Relaxed point defects in ZrGeSi2 (Cmcm)

Each is one defect in a periodic cell, named by the atoms that it adds and removes. Nearby atoms may have rearranged, and its site needn't be the most stable one. Unless it was free, the lattice is the bulk crystal's, which may come from another functional.

One interstitial He atom (Ge4HeSi8Zr4), relaxed in r2SCAN with the lattice free:
17
Lattice="3.647 0 -3.7424 0 -0.0001 -7.4847 -9.1174 10.9952 0.0001" pbc="T T T"
He 1.915 0.598 -8.37
Zr 0.1 3.345 -8.37
Si -1.73 5.492 -8.37
Ge -3.558 8.622 -8.37
Si -5.32 10.211 -8.369
Si 0.092 0.69 -6.498
Ge -1.732 2.282 -6.532
Si -3.559 5.444 -6.497
Zr -5.38 7.592 -6.498
Zr 0.083 3.346 -4.627
Si -1.731 5.494 -4.627
Ge -3.557 8.685 -4.627
Si -5.442 10.211 -4.627
Si 0.092 0.69 -2.756
Si -3.559 5.444 -2.758
Zr -5.38 7.593 -2.757
Ge -1.732 2.282 -2.723
